Relaxed point defects in SrBaSiO4 (Pnma)

Each is one defect in a periodic cell, named by the atoms that it adds and removes. Nearby atoms may have rearranged, and its site needn't be the most stable one. Unless it was free, the lattice is the bulk crystal's, which may come from another functional.

One interstitial O atom (Ba16O65Si16Sr16, charge -2), relaxed in r2SCAN:
113
Lattice="0 -7.5833 -10.4791 0 7.5833 -10.4791 12.2574 -7.5833 0" pbc="T T T"
O 8.029 -4.383 -20.006
Sr 6.164 -3.785 -18.376
Ba 9.576 -5.696 -18.125
Ba 2.614 -1.897 -18.123
O 0.116 -1.897 -17.559
O 10.101 -8.16 -17.446
O 0.999 1.886 -17.105
O 7.058 -5.697 -16.935
O 6.725 -1.898 -16.907
O 4.508 -3.259 -16.665
O 4.508 -0.537 -16.665
Si 5.251 -1.898 -16.121
Ba 3.461 -5.609 -15.865
Sr 0.221 -3.588 -15.725
O 1.892 -1.896 -15.667
Sr 0.22 -0.204 -15.724
Sr 0.011 3.754 -15.734
Ba 8.823 -1.897 -15.441
Si 7.208 -5.694 -15.311
O 8.002 -7.013 -14.731
O 8.005 -4.373 -14.735
O 5.718 -5.711 -14.589
O 5.449 -1.899 -14.506
O 11.16 -9.48 -14.299
O 11.883 -5.76 -14.25
O 1.816 3.298 -14.044
O 2.013 -4.484 -13.882
O 2.011 0.692 -13.883
Si 1.069 -5.741 -13.453
Si 1.069 1.95 -13.452
Ba 2.661 -1.897 -13.353
Sr 6.146 -7.601 -13.095
Sr 6.088 -3.815 -13.089
Sr 6.087 0.018 -13.091
Ba 9.633 -5.71 -12.937
Si 11.101 -9.479 -12.676
Si 11.187 -1.897 -12.711
O 10.365 -3.226 -12.188
O 10.365 -0.568 -12.188
O 10.325 -10.803 -12.058
O 10.325 -8.157 -12.058
O 0.353 -1.896 -12.002
O 0.387 5.687 -11.927
O 0.817 -5.789 -11.835
O 0.817 1.997 -11.834
O 7.081 -5.694 -11.726
O 7.079 1.897 -11.726
O 6.554 -9.481 -11.584
O 6.474 -1.898 -11.649
O 4.275 -8.154 -11.469
O 4.246 -3.245 -11.372
O 4.246 -0.55 -11.373
Si 5.049 -9.48 -10.87
Si 5.024 -1.898 -10.854
Ba 3.429 -5.716 -10.702
Ba 3.429 1.921 -10.702
Sr -0.001 -3.804 -10.492
Sr -0.001 0.012 -10.493
Sr 12.191 -3.745 -10.384
Ba 8.681 -1.897 -10.398
Sr 12.19 -0.047 -10.385
Ba 8.789 -9.481 -10.225
Si 7.215 -5.683 -10.101
Si 7.215 1.888 -10.101
O 8.029 -6.996 -9.525
O 7.992 -4.356 -9.522
O 7.991 0.561 -9.521
O 5.718 -5.692 -9.393
O 5.717 1.898 -9.393
O 5.213 -9.48 -9.253
O 5.247 -1.898 -9.234
O 10.942 -1.897 -9.229
O 11.34 -9.479 -9.074
O 11.852 -13.26 -8.931
O 11.853 -5.699 -8.932
O 1.883 -4.362 -8.852
O 1.883 0.568 -8.852
O 1.888 -7.014 -8.836
O 1.89 3.221 -8.835
Si 1.107 -5.69 -8.251
Si 1.108 1.897 -8.251
Ba 2.668 -1.897 -8.073
Sr 6.164 -7.592 -7.895
Sr 6.135 0.005 -7.851
Sr 6.136 -3.8 -7.85
Ba 9.577 -5.681 -7.645
Si 10.855 -1.897 -7.593
Si 11.183 -9.48 -7.447
O 10.104 -3.219 -6.966
O 10.385 -10.802 -6.874
O 10.386 -8.157 -6.874
O 0.423 -1.897 -6.741
O 0.999 1.904 -6.626
O 7.058 -5.682 -6.455
O 6.489 -1.896 -6.353
O 4.21 -3.228 -6.209
O 4.21 -0.565 -6.209
Si 5 -1.896 -5.637
Ba 3.461 -5.768 -5.386
Sr 0.011 0.036 -5.254
Ba 8.757 -1.897 -5.043
Si 7.208 -5.684 -4.831
O 8.004 -7.005 -4.255
O 8.001 -4.364 -4.252
O 5.717 -5.666 -4.11
O 5.166 -1.896 -4.012
O 11.401 -9.481 -3.851
O 11.884 -5.614 -3.772
O 1.816 0.494 -3.565
Ba 2.635 -1.896 -2.786
Sr 6.144 -3.777 -2.615
Ba 9.633 -5.667 -2.457
O 4.274 -3.223 -0.988

One interstitial O atom (Ba16O65Si16Sr16, charge -1, atomic moments summing to 0.9 μB), relaxed in r2SCAN:
113
Lattice="0 -7.5833 -10.4791 0 7.5833 -10.4791 12.2574 -7.5833 0" pbc="T T T"
O 8.032 -4.385 -19.995
Sr 6.175 -3.792 -18.353
Ba 2.694 -1.897 -18.327
Ba 9.584 -5.695 -18.121
O 0.267 -1.896 -17.486
O 10.25 -8.154 -17.349
O 0.966 1.886 -17.105
O 7.058 -5.708 -16.934
O 6.678 -1.898 -16.872
O 4.435 -3.246 -16.678
O 4.435 -0.549 -16.677
Si 5.194 -1.897 -16.122
Ba 3.457 -5.637 -15.886
O 1.782 -1.895 -15.811
Sr 0.096 -3.692 -15.719
Sr 0.094 -0.102 -15.717
Sr 0.011 3.771 -15.728
Ba 8.825 -1.898 -15.461
Si 7.207 -5.695 -15.309
O 8.001 -7.013 -14.722
O 8.005 -4.37 -14.741
O 5.714 -5.702 -14.59
O 5.346 -1.898 -14.499
O 11.191 -9.481 -14.308
O 11.861 -5.723 -14.237
O 1.844 3.264 -14.054
O 1.943 -4.43 -13.964
O 1.941 0.637 -13.963
Si 1.07 -5.723 -13.47
Si 1.07 1.931 -13.469
Ba 2.652 -1.897 -13.368
Sr 6.136 -7.592 -13.086
Sr 6.108 -3.806 -13.094
Sr 6.107 0.01 -13.097
Ba 9.618 -5.704 -12.913
Si 11.127 -9.48 -12.685
Si 11.189 -1.897 -12.7
O 10.372 -3.223 -12.161
O 10.372 -0.571 -12.162
O 10.351 -10.803 -12.072
O 10.351 -8.156 -12.072
O 0.384 -1.896 -12.013
O 0.398 5.687 -11.929
O 0.859 -5.756 -11.848
O 0.858 1.964 -11.848
O 7.08 -5.684 -11.713
O 7.08 1.884 -11.713
O 6.551 -9.482 -11.58
O 6.479 -1.897 -11.621
O 4.265 -8.156 -11.452
O 4.215 -3.228 -11.438
O 4.216 -0.564 -11.44
Si 5.051 -9.481 -10.865
Si 5.001 -1.896 -10.878
Ba 3.439 -5.709 -10.691
Ba 3.439 1.915 -10.692
Sr 0.008 -3.799 -10.489
Sr 0.007 0.007 -10.49
Sr 12.204 -3.765 -10.41
Ba 8.714 -1.897 -10.37
Sr 12.205 -0.026 -10.412
Ba 8.8 -9.481 -10.239
Si 7.22 -5.68 -10.088
Si 7.22 1.883 -10.088
O 8.031 -6.995 -9.514
O 7.997 -4.352 -9.504
O 7.997 0.556 -9.501
O 5.72 -5.693 -9.382
O 5.72 1.899 -9.382
O 5.179 -1.895 -9.254
O 5.213 -9.48 -9.244
O 11.342 -9.479 -9.078
O 11.029 -1.894 -9.149
O 11.851 -13.263 -8.945
O 11.851 -5.696 -8.944
O 1.884 -7.018 -8.833
O 1.887 -4.367 -8.84
O 1.888 0.573 -8.84
O 1.885 3.224 -8.832
Si 1.099 -5.692 -8.251
Si 1.1 1.898 -8.25
Ba 2.657 -1.897 -8.052
Sr 6.175 -7.587 -7.873
Sr 6.112 -3.795 -7.859
Sr 6.113 0.003 -7.857
Ba 9.584 -5.681 -7.643
Si 11.176 -9.479 -7.453
Si 10.974 -1.896 -7.517
O 10.379 -10.802 -6.88
O 10.379 -8.156 -6.879
O 10.25 -3.221 -6.872
O 0.412 -1.897 -6.737
O 0.969 1.901 -6.625
O 7.057 -5.671 -6.456
O 6.501 -1.896 -6.362
O 4.22 -3.226 -6.199
O 4.22 -0.567 -6.198
Si 5.016 -1.897 -5.631
Ba 3.456 -5.74 -5.408
Sr 0.011 0.017 -5.247
Ba 8.751 -1.897 -5.017
Si 7.206 -5.683 -4.831
O 8.004 -7.007 -4.262
O 8 -4.365 -4.244
O 5.713 -5.675 -4.112
O 5.188 -1.897 -4.007
O 11.39 -9.482 -3.841
O 11.862 -5.653 -3.759
O 1.844 0.525 -3.575
Ba 2.644 -1.897 -2.792
Sr 6.135 -3.788 -2.605
Ba 9.617 -5.671 -2.435
O 4.263 -3.221 -0.971

One interstitial Ba atom (Ba17O64Si16Sr16, charge +2), loosely relaxed in r2SCAN:
113
Lattice="0 -7.5833 -10.4791 0 7.5833 -10.4791 12.2574 -7.5833 0" pbc="T T T"
O 7.966 -4.443 -19.923
Ba 2.638 -1.85 -18.588
Sr 6.103 -3.852 -18.274
Ba 9.633 -5.74 -18.163
O 10.375 -8.162 -17.337
O 0.394 -1.945 -17.193
O 0.83 1.852 -17.133
O 7.205 -5.785 -16.967
O 6.538 -1.892 -16.857
O 4.194 -3.118 -16.766
O 4.282 -0.496 -16.803
Si 5.026 -1.824 -16.176
Sr 12.248 -7.651 -15.7
Ba 8.799 -1.835 -15.59
Si 7.167 -5.642 -15.349
O 5.61 -5.336 -14.903
O 8.08 -4.383 -14.792
O 7.661 -7.018 -14.564
O 5.137 -1.81 -14.55
O 11.101 -9.53 -14.315
O 11.832 -5.715 -14.259
O 1.896 -4.34 -14.213
O 1.845 3.17 -14.183
O 1.852 0.534 -14.063
Ba 4.831 -7.391 -13.72
Si 1.205 -5.674 -13.53
Si 1.068 1.874 -13.537
Ba 2.658 -1.91 -13.301
Sr 6.093 -3.695 -13.169
Sr 6.097 0.023 -13.119
Ba 9.708 -5.315 -13.013
Si 11.042 -9.479 -12.689
Si 11.143 -1.84 -12.691
Sr 7.845 -7.783 -12.254
O 10.231 -8.133 -12.141
O 0.309 -1.841 -12.068
O 10.365 -0.506 -12.147
O 10.285 -10.774 -11.996
O 10.351 -3.129 -12.042
O 0.375 5.723 -11.978
O 1.111 -5.621 -11.903
O 0.908 1.98 -11.917
O 7.066 -5.548 -11.768
O 7.052 1.844 -11.661
O 6.508 -9.512 -11.58
O 6.523 -1.871 -11.609
O 4.244 -3.219 -11.455
O 4.215 -0.573 -11.45
O 4.141 -8.231 -11.316
Si 5.035 -1.885 -10.881
Si 5.02 -9.536 -10.841
Sr 12.216 -7.534 -10.558
Ba 3.471 -5.663 -10.551
Ba 3.438 1.853 -10.629
Sr 0.025 -7.523 -10.532
Sr 0.102 -3.754 -10.539
Sr 12.252 -3.717 -10.419
Ba 8.763 -1.859 -10.241
Si 7.234 -5.631 -10.138
Si 7.165 1.825 -10.035
Ba 8.911 -9.741 -9.877
O 8.02 -7.053 -9.783
O 8.059 -4.377 -9.498
O 5.771 -5.693 -9.395
O 7.958 0.515 -9.441
O 5.194 -1.891 -9.257
O 5.672 1.846 -9.315
O 5.24 -9.563 -9.227
O 11.834 -13.221 -9.056
O 11.451 -9.43 -9.11
O 11.781 -5.66 -9.066
O 11.355 -1.82 -9.082
O 1.842 -6.993 -8.837
O 1.858 -4.35 -8.798
O 1.793 0.575 -8.82
O 1.841 3.207 -8.746
Si 1.034 -5.677 -8.27
Si 0.97 1.89 -8.273
Ba 2.618 -1.884 -8.148
Sr 6.163 -7.607 -7.929
Sr 6.129 -3.808 -7.896
Sr 6.098 -0.037 -7.8
Ba 9.605 -5.68 -7.657
Si 11.237 -9.444 -7.488
Si 11.175 -1.889 -7.463
O 10.354 -10.76 -7.03
O 10.423 -8.131 -6.922
O 10.336 -3.213 -6.946
O 0.434 -1.912 -6.719
O 0.716 1.873 -6.658
O 7.085 -5.713 -6.509
O 4.139 -3.253 -6.409
O 6.442 -1.969 -6.34
O 4.219 -0.576 -6.022
Ba 3.269 2.122 -5.798
Si 4.934 -2.031 -5.674
Ba 3.461 -5.696 -5.485
Sr 12.23 -11.414 -5.328
Sr 12.122 -3.82 -5.206
Ba 8.703 -1.908 -5.171
Sr 0.052 -0.047 -5.197
Si 7.219 -5.693 -4.88
O 8.011 -7.011 -4.28
O 8.029 -4.368 -4.311
O 5.724 -5.677 -4.171
O 5.007 -2.218 -4.056
O 11.29 -9.533 -3.832
O 11.935 -5.764 -3.678
O 2.086 0.607 -3.599
Ba 2.542 -2.189 -2.7
Sr 6.149 -3.852 -2.594
Ba 9.581 -5.68 -2.453
O 4.247 -3.288 -0.956

One interstitial Sr atom (Ba16O64Si16Sr17, charge +2), loosely relaxed in r2SCAN:
113
Lattice="0 -7.5833 -10.4791 0 7.5833 -10.4791 12.2574 -7.5833 0" pbc="T T T"
O 7.978 -4.36 -19.93
Ba 2.63 -1.906 -18.551
Sr 6.099 -3.857 -18.301
Ba 9.654 -5.677 -18.219
O 10.326 -8.164 -17.395
O 0.367 -1.9 -17.233
O 1.038 1.641 -17.109
O 7.26 -5.738 -16.922
O 6.512 -1.926 -16.868
O 4.239 -0.62 -16.753
O 4.233 -3.252 -16.662
Si 5.028 -1.921 -16.129
Ba 3.445 -5.682 -15.892
Sr 12.236 -11.365 -15.708
Sr 12.187 -7.654 -15.681
Ba 8.667 -1.59 -15.635
Si 7.351 -5.691 -15.296
Sr 10.723 -3.969 -14.851
O 8.248 -4.393 -14.756
O 5.826 -5.584 -14.671
O 8.038 -7.026 -14.608
O 5.205 -1.826 -14.511
O 11.262 -9.538 -14.268
O 1.561 3.238 -14.23
O 1.881 -4.352 -14.052
O 1.853 0.586 -14.06
O 11.678 -5.922 -14.041
Si 1.079 -5.673 -13.476
Si 0.974 1.871 -13.506
Ba 2.673 -1.921 -13.261
Sr 5.971 -7.543 -13.159
Sr 6.196 -3.726 -13.148
Sr 6.109 0.074 -13.021
Si 11.077 -1.793 -12.703
Si 11.17 -9.553 -12.641
Ba 9.402 -5.966 -12.51
O 10.333 -3.24 -12.362
O 10.404 -10.873 -12.03
O 10.361 -8.251 -12.03
O 0.421 -1.926 -11.951
O 10.273 -0.56 -12.003
O 0.31 5.721 -12.01
O 0.929 -5.673 -11.851
O 0.955 1.942 -11.878
O 6.868 -5.656 -11.701
O 7.016 1.972 -11.677
O 6.511 -9.413 -11.642
O 6.582 -1.853 -11.65
O 4.197 -8.155 -11.431
O 4.316 -3.219 -11.438
O 4.244 -0.592 -11.346
Si 5.03 -9.473 -10.897
Si 5.128 -1.903 -10.875
Ba 3.476 -5.683 -10.748
Ba 3.485 1.947 -10.687
Sr 12.247 -7.589 -10.47
Sr 12.194 -3.78 -10.54
Sr 12.247 -0.001 -10.482
Sr 0.027 -3.811 -10.414
Ba 8.744 -9.523 -10.261
Ba 8.74 -1.887 -10.21
Si 7.098 -5.671 -10.082
Si 7.194 1.903 -10.056
O 7.974 -6.986 -9.606
O 7.909 -4.356 -9.517
O 8.03 0.584 -9.53
O 5.201 -9.542 -9.276
O 5.641 -5.719 -9.314
O 5.366 -1.916 -9.257
O 5.716 1.839 -9.307
O 11.261 -9.537 -9.078
O 11.296 -1.91 -9.105
O 1.961 -7.021 -8.954
O 11.799 -5.661 -9.008
O 11.915 -13.318 -8.949
O 1.869 0.683 -8.911
O 1.809 3.301 -8.918
O 1.883 -4.341 -8.589
Ba 2.828 -1.621 -8.421
Si 1.147 -5.793 -8.252
Si 1.046 1.978 -8.308
Sr 6.091 -7.644 -7.935
Sr 6.019 -3.847 -7.815
Sr 6.257 -0.033 -7.793
Ba 9.551 -5.659 -7.711
Si 11.267 -9.455 -7.451
Si 11.137 -1.907 -7.48
O 10.352 -8.196 -6.894
O 10.335 -3.227 -6.902
O 0.561 -1.618 -6.935
O 10.749 -10.842 -6.71
O 0.933 1.975 -6.682
O 7.025 -5.746 -6.447
O 6.389 -2.003 -6.285
O 4.203 -0.527 -6.34
O 3.948 -3.159 -6.191
Sr 1.422 -3.619 -6.105
Si 4.867 -1.874 -5.654
Ba 3.532 -5.972 -5.31
Sr 0.035 0.075 -5.27
Ba 8.761 -1.894 -5.071
Si 7.192 -5.648 -4.827
O 7.99 -4.322 -4.29
O 7.978 -6.948 -4.192
O 5.706 -5.64 -4.094
O 4.972 -1.836 -4.028
O 11.183 -9.239 -3.849
O 11.846 -5.676 -3.716
O 1.887 0.584 -3.564
Ba 2.576 -1.904 -2.748
Sr 6.119 -3.716 -2.649
Ba 9.594 -5.665 -2.379
O 4.243 -3.21 -1.02

One interstitial Si atom (Ba16O64Si17Sr16, charge +4), loosely relaxed in r2SCAN:
113
Lattice="0 -7.5833 -10.4791 0 7.5833 -10.4791 12.2574 -7.5833 0" pbc="T T T"
O 7.964 -4.321 -19.969
Ba 2.666 -1.896 -18.524
Ba 9.701 -5.682 -18.431
Sr 6.168 -3.805 -18.295
O 10.233 -8.162 -17.46
O 0.332 -1.808 -17.277
O 1.155 1.49 -17.19
O 7.493 -5.738 -16.978
O 6.557 -1.928 -16.787
O 4.259 -0.647 -16.703
O 4.286 -3.278 -16.622
Si 5.059 -1.94 -16.077
Sr 12.008 -7.57 -15.768
Ba 3.533 -5.661 -15.827
Sr 0.035 -3.75 -15.786
Ba 3.501 1.52 -15.703
Si 7.727 -5.712 -15.387
Ba 8.521 -1.554 -15.26
Si 10.608 -4.037 -15.174
O 9.035 -4.522 -15.059
O 6.335 -5.314 -14.659
O 8.305 -7.027 -14.632
O 11.593 -5.224 -14.625
O 5.217 -1.827 -14.454
O 11.379 -9.523 -14.263
O 10.876 -2.666 -14.34
O 1.897 -4.339 -14.063
O 1.444 0.7 -14.1
O 1.782 3.319 -14.123
Si 0.813 2.126 -13.631
Si 1.052 -5.647 -13.517
Ba 2.581 -1.879 -13.281
Sr 6.146 -7.478 -13.152
Sr 6.028 -3.698 -12.953
Sr 6.114 0.141 -12.979
Si 10.878 -2.177 -12.707
Si 11.217 -9.551 -12.639
O 10.093 -0.772 -12.573
Ba 9.531 -5.883 -12.451
O 0.155 5.551 -12.19
O 0.317 2.078 -12.098
O 10.429 -10.857 -12.044
O 10.429 -8.225 -12.048
O 0.865 -5.668 -11.9
O 10.122 -3.369 -11.902
O 0.439 -1.923 -11.863
O 6.554 -9.351 -11.653
O 6.973 -5.601 -11.653
O 6.94 2.063 -11.707
O 6.501 -1.798 -11.605
O 4.285 -8.061 -11.47
O 4.2 -3.117 -11.388
O 4.187 -0.482 -11.384
Si 5.08 -9.383 -10.891
Si 5.032 -1.794 -10.851
Ba 3.47 -5.671 -10.739
Sr 0.04 0.109 -10.586
Ba 3.55 2.046 -10.635
Sr 0.023 -3.846 -10.395
Sr 12.121 -3.759 -10.371
Ba 8.757 -9.512 -10.28
Ba 8.664 -1.911 -10.158
Si 7.163 1.962 -10.1
Si 7.129 -5.647 -10.02
O 8.013 0.628 -9.646
O 8.021 -6.95 -9.541
O 7.875 -4.322 -9.391
O 5.256 -9.465 -9.269
O 5.644 -5.727 -9.316
O 5.71 1.888 -9.292
O 5.28 -1.828 -9.239
O 11.269 -1.798 -9.171
O 1.987 -7.126 -9.109
O 11.98 -13.436 -9.026
O 1.878 0.652 -8.98
O 11.811 -5.735 -8.902
O 1.809 3.271 -8.889
O 10.963 -10.074 -8.73
O 1.921 -4.437 -8.623
Ba 2.805 -1.625 -8.358
Si 1.212 -5.915 -8.333
Si 1.092 1.921 -8.281
Sr 6.121 -7.618 -7.872
Sr 5.924 -3.829 -7.791
Sr 6.285 -0.005 -7.82
Ba 9.5 -5.639 -7.638
Si 11.114 -1.854 -7.546
Si 11.193 -9.705 -7.191
O 10.375 -3.223 -6.992
O 0.496 -1.792 -6.834
O 10.285 -8.505 -6.576
O 1.066 1.879 -6.648
O 6.982 -5.682 -6.427
O 6.383 -1.961 -6.285
O 4.231 -0.448 -6.349
O 10.906 -11.177 -6.243
Sr 1.466 -3.778 -6.054
O 3.921 -3.084 -6.142
Si 4.868 -1.802 -5.643
Sr 0.082 0.076 -5.291
Ba 8.775 -1.946 -5.114
Si 7.144 -5.571 -4.812
O 7.959 -4.259 -4.274
O 7.94 -6.853 -4.17
O 5.663 -5.581 -4.077
O 4.991 -1.687 -4.02
O 11.835 -5.655 -3.799
O 1.853 0.594 -3.587
Sr 6.096 -3.632 -2.668
Ba 2.625 -1.834 -2.709
Ba 9.566 -5.624 -2.414
O 4.26 -3.116 -0.986
Sr 0.003 -0.052 -0.191

O in place of one Ba atom (Ba15O65Si16Sr16, charge -2), loosely relaxed in r2SCAN:
112
Lattice="0 -7.5833 -10.4791 0 7.5833 -10.4791 12.2574 -7.5833 0" pbc="T T T"
O 8.025 -4.394 -20.036
Ba 2.7 -1.88 -18.583
Sr 6.179 -3.848 -18.354
Ba 9.667 -5.704 -18.1
O 10.417 -8.151 -17.302
O 0.444 -1.927 -17.252
O 0.646 1.891 -17.223
O 7.107 -5.765 -16.943
O 6.553 -1.962 -16.822
O 4.176 -0.793 -16.764
O 4.327 -3.394 -16.729
Si 5.035 -2.022 -16.141
Ba 3.458 -5.684 -15.885
Sr 0.263 0.023 -15.735
Ba 8.824 -1.954 -15.527
Si 7.226 -5.742 -15.315
O 8.024 -7.047 -14.703
O 8.007 -4.407 -14.743
O 5.734 -5.737 -14.597
O 5.169 -2.011 -14.51
O 11.371 -9.46 -14.345
O 11.834 -5.695 -14.273
O 1.858 -4.358 -14.07
O 1.786 0.529 -13.787
O 1.768 3.272 -13.79
Si 1.065 -5.689 -13.507
Si 0.996 1.896 -13.39
Ba 2.676 -1.854 -13.304
Sr 6.119 -3.829 -13.105
Sr 6.122 -0.064 -13.13
Sr 6.192 -7.547 -12.986
Ba 9.636 -5.689 -12.928
Si 11.178 -9.462 -12.726
Si 11.16 -1.915 -12.705
O 10.374 -10.792 -12.177
O 10.34 -8.163 -12.154
O 10.345 -0.594 -12.153
O 10.351 -3.228 -12.119
O 0.396 -1.875 -11.975
O 0.382 5.685 -11.959
O 0.937 -5.7 -11.884
O 0.665 1.894 -11.78
O 7.009 1.898 -11.775
O 6.521 -9.607 -11.73
O 7.062 -5.627 -11.627
O 6.531 -1.966 -11.579
O 4.281 -8.196 -11.416
O 4.225 -3.271 -11.442
O 4.258 -0.631 -11.389
Si 5.074 -9.566 -10.929
Si 5.048 -1.974 -10.846
Ba 3.416 1.873 -10.789
Ba 3.448 -5.721 -10.614
Sr 12.23 -11.375 -10.542
Sr 12.156 -7.588 -10.452
Sr 12.199 -0.005 -10.517
Sr 12.229 -3.773 -10.439
Ba 8.717 -9.508 -10.331
Ba 8.76 -1.955 -10.263
Si 7.199 1.893 -10.159
Si 7.19 -5.671 -9.995
O 8.008 0.56 -9.601
O 7.969 -7.033 -9.484
O 7.985 -4.369 -9.377
O 5.708 1.886 -9.424
O 5.288 -9.57 -9.308
O 5.688 -5.687 -9.299
O 5.202 -2.002 -9.22
O 11.774 -13.262 -9.122
O 11.293 -9.53 -9.085
O 11.279 -1.87 -9.066
O 1.782 -7.02 -8.88
O 11.839 -5.677 -8.946
O 1.795 -4.36 -8.872
O 1.85 0.555 -8.886
O 1.895 3.201 -8.858
Si 0.983 -5.689 -8.32
Si 1.091 1.886 -8.275
Ba 2.626 -1.88 -8.184
Sr 6.182 -0.025 -7.981
Sr 6.006 -7.576 -7.75
Ba 9.592 -5.707 -7.64
Sr 5.984 -3.931 -7.58
Si 11.186 -9.513 -7.456
Si 11.185 -1.884 -7.436
O 10.384 -8.19 -6.889
O 10.389 -3.211 -6.862
O 10.429 -10.838 -6.847
O 0.438 -1.877 -6.773
O 0.962 1.872 -6.647
O 7.235 -5.832 -6.48
O 4.267 -0.393 -6.39
O 6.504 -1.815 -6.307
O 4.04 -2.878 -6.091
Si 5.038 -1.602 -5.618
O 4.754 -4.06 -5.437
Sr 0.246 -3.823 -5.254
Sr 0.009 3.785 -5.25
Sr 12.216 -7.59 -5.234
Ba 8.831 -1.897 -5.004
Si 7.32 -5.808 -4.851
O 8.037 -4.407 -4.318
O 8.198 -7.077 -4.248
O 5.859 -5.908 -4.162
O 5.099 -1.56 -4.012
O 11.356 -9.518 -3.845
O 11.825 -5.679 -3.736
O 1.844 0.565 -3.607
Sr 5.831 -3.838 -3.011
Ba 2.619 -1.907 -2.807
Ba 9.539 -5.68 -2.391
O 4.196 -3.254 -1.018

O in place of one Ba atom (Ba15O65Si16Sr16, charge -4), loosely relaxed in r2SCAN:
112
Lattice="0 -7.5833 -10.4791 0 7.5833 -10.4791 12.2574 -7.5833 0" pbc="T T T"
O 8.097 -4.386 -20.031
Ba 2.662 -1.825 -18.53
Sr 6.246 -3.78 -18.365
Ba 9.723 -5.642 -18.157
O 10.284 -8.232 -17.551
O 0.383 -1.875 -17.269
O 0.703 1.873 -17.349
O 7.095 -5.712 -17.008
O 6.599 -1.905 -16.822
O 4.231 -0.735 -16.771
O 4.383 -3.344 -16.737
Si 5.079 -1.971 -16.144
Ba 3.468 -5.666 -15.976
Sr 12.131 -7.449 -15.822
Sr 0.04 -3.717 -15.671
Ba 8.927 -1.977 -15.586
Si 7.211 -5.709 -15.382
O 8.025 -7.031 -14.84
O 7.943 -4.353 -14.819
O 5.727 -5.755 -14.645
O 11.79 -5.497 -14.484
O 5.202 -1.932 -14.517
O 11.132 -9.475 -14.401
O 1.603 0.7 -14.41
O 1.92 -4.379 -14.1
Si 1.132 -5.715 -13.563
Ba 2.645 -1.322 -13.278
O 1.722 3.201 -13.262
Sr 6.061 -3.82 -13.156
Sr 6.212 -0.031 -13.166
Si 0.949 1.706 -13.205
Sr 6.253 -7.599 -13.105
Ba 9.7 -5.614 -13.022
Si 11.058 -9.481 -12.769
Si 11.109 -1.78 -12.743
O 10.366 -10.852 -12.152
O 10.197 -8.235 -12.151
O 10.276 -3.079 -12.188
O 0.328 -1.875 -12.161
O 10.32 -0.478 -12.096
O 11.979 -5.711 -12.024
O 1.86 0.785 -12.012
O 0.352 5.797 -12.039
O 0.977 -5.752 -11.941
O 6.969 -5.673 -11.668
O 7.085 1.897 -11.731
O 6.633 -9.514 -11.626
O 6.628 -1.987 -11.646
O 4.36 -8.138 -11.461
O 4.279 -3.203 -11.424
O 4.471 -0.54 -11.403
Si 5.155 -9.464 -10.882
Si 5.157 -1.928 -10.879
Ba 3.484 -5.681 -10.774
Sr 0.106 -3.749 -10.672
Ba 3.54 1.945 -10.664
Sr 0.067 3.753 -10.7
Sr 0.071 0.056 -10.573
Sr 12.179 -0.006 -10.507
Ba 8.871 -9.48 -10.212
Ba 8.804 -1.964 -10.245
Si 7.285 1.878 -10.109
Si 7.146 -5.695 -10.044
O 8.08 0.548 -9.556
O 7.949 -7.025 -9.488
O 7.915 -4.375 -9.436
O 5.302 -9.457 -9.26
O 5.648 -5.724 -9.329
O 5.821 1.884 -9.346
O 11.825 -13.187 -9.217
O 5.32 -1.958 -9.249
O 11.354 -2.002 -9.157
O 11.553 -9.51 -9.135
O 1.825 -7.002 -9.002
O 11.895 -5.621 -8.986
O 1.897 -4.356 -8.963
O 1.916 3.285 -8.868
O 1.924 0.629 -8.707
Si 1.042 -5.662 -8.435
Si 1.106 1.982 -8.255
Ba 2.64 -1.859 -8.17
Sr 6.207 -0.04 -7.893
Sr 6.055 -7.538 -7.736
Ba 9.633 -5.7 -7.727
Sr 5.895 -3.909 -7.717
Si 11.259 -9.541 -7.524
Si 11.171 -1.958 -7.537
O 10.21 -10.73 -7.138
O 10.545 -8.142 -6.994
O 10.4 -3.273 -6.911
O 0.436 -2.085 -6.702
O 0.939 2.027 -6.626
O 7.189 -5.671 -6.492
O 6.435 -1.96 -6.342
O 4.279 -0.455 -6.294
O 4.001 -3.055 -6.184
Si 4.932 -1.821 -5.648
Sr 0.072 -0.028 -5.325
Sr 0.932 -4.059 -5.181
Ba 8.767 -1.927 -5.156
Si 7.294 -5.7 -4.863
O 8.14 -7.018 -4.328
O 8.062 -4.351 -4.279
O 5.831 -5.736 -4.149
O 5.113 -1.806 -4.022
O 11.278 -9.288 -3.872
O 11.89 -5.71 -3.794
O 1.928 0.541 -3.66
Sr 6.062 -3.829 -2.719
Ba 2.669 -1.927 -2.698
Ba 9.626 -5.669 -2.458
O 4.329 -3.183 -0.963
